Relaxed structures: Ni5O8

In Ni5O8, every Ni atom was replaced by Co, Cu or Pt. Each began in the structure of Ni5O8, and the atoms and the lattice relaxed within its symmetry.

Ni5O8 (F-43m), spin-polarized, unstable to distortion according to a learned potential, relaxed in PBEsol:
{"group": "F-43m", "cell": {"a": 7.966}, "sites": [["Ni", "4a", 0, 0, 0], ["Ni", "16e", 0.1235, 0.1235, 0.3765], ["O", "16e", 0.1103, 0.1103, 0.6103], ["O", "16e", 0.1362, 0.1362, 0.1362]]}

Ni5O8 (F-43m), spin-polarized, unstable to distortion according to a learned potential, relaxed in r2SCAN+rVV10 (doubtful):
{"group": "F-43m", "cell": {"a": 7.969}, "sites": [["Ni", "4a", 0, 0, 0], ["Ni", "16e", 0.1229, 0.1229, 0.3771], ["O", "16e", 0.1112, 0.1112, 0.6112], ["O", "16e", 0.1362, 0.1362, 0.1362]]}

Co5O8 (F-43m), spin-polarized, relaxed in r2SCAN:
{"group": "F-43m", "cell": {"a": 7.952}, "sites": [["Co", "4a", 0, 0, 0], ["Co", "16e", 0.1226, 0.1226, 0.3774], ["O", "16e", 0.1094, 0.1094, 0.6094], ["O", "16e", 0.136, 0.136, 0.136]]}

Co5O8 (F-43m), spin-polarized, relaxed in r2SCAN+rVV10:
{"group": "F-43m", "cell": {"a": 7.925}, "sites": [["Co", "4a", 0, 0, 0], ["Co", "16e", 0.1225, 0.1225, 0.3775], ["O", "16e", 0.1101, 0.1101, 0.6101], ["O", "16e", 0.136, 0.136, 0.136]]}

Cu5O8 (F-43m), spin-polarized, relaxed in r2SCAN+rVV10 (doubtful):
{"group": "F-43m", "cell": {"a": 8.132}, "sites": [["Cu", "4a", 0, 0, 0], ["Cu", "16e", 0.1234, 0.1234, 0.3766], ["O", "16e", 0.1121, 0.1121, 0.6121], ["O", "16e", 0.1341, 0.1341, 0.1341]]}

Pt5O8 (F-43m), unstable to distortion according to a learned potential, relaxed in PBEsol:
{"group": "F-43m", "cell": {"a": 8.843}, "sites": [["O", "16e", 0.1044, 0.1044, 0.6044], ["O", "16e", 0.1424, 0.1424, 0.1424], ["Pt", "4a", 0, 0, 0], ["Pt", "16e", 0.1247, 0.1247, 0.3753]]}

Pt5O8 (F-43m), unstable to distortion according to a learned potential, relaxed in r2SCAN+rVV10:
{"group": "F-43m", "cell": {"a": 8.834}, "sites": [["O", "16e", 0.105, 0.105, 0.605], ["O", "16e", 0.1426, 0.1426, 0.1426], ["Pt", "4a", 0, 0, 0], ["Pt", "16e", 0.1247, 0.1247, 0.3753]]}

Pt5O8 (F-43m), held on the lattice of Ni5O8, relaxed in r2SCAN:
{"group": "F-43m", "cell": {"a": 7.999}, "sites": [["O", "16e", 0.1268, 0.1268, 0.6268], ["O", "16e", 0.1369, 0.1369, 0.1369], ["Pt", "4a", 0, 0, 0], ["Pt", "16e", 0.1229, 0.1229, 0.3771]]}

Pt5O8 (F-43m), held on the lattice of Ni5O8, relaxed in PBEsol:
{"group": "F-43m", "cell": {"a": 7.966}, "sites": [["O", "16e", 0.1283, 0.1283, 0.6283], ["O", "16e", 0.1366, 0.1366, 0.1366], ["Pt", "4a", 0, 0, 0], ["Pt", "16e", 0.1225, 0.1225, 0.3775]]}

Pt5O8 (F-43m), held on the lattice of Ni5O8, relaxed in r2SCAN+rVV10:
{"group": "F-43m", "cell": {"a": 7.969}, "sites": [["O", "16e", 0.128, 0.128, 0.628], ["O", "16e", 0.1369, 0.1369, 0.1369], ["Pt", "4a", 0, 0, 0], ["Pt", "16e", 0.1227, 0.1227, 0.3773]]}
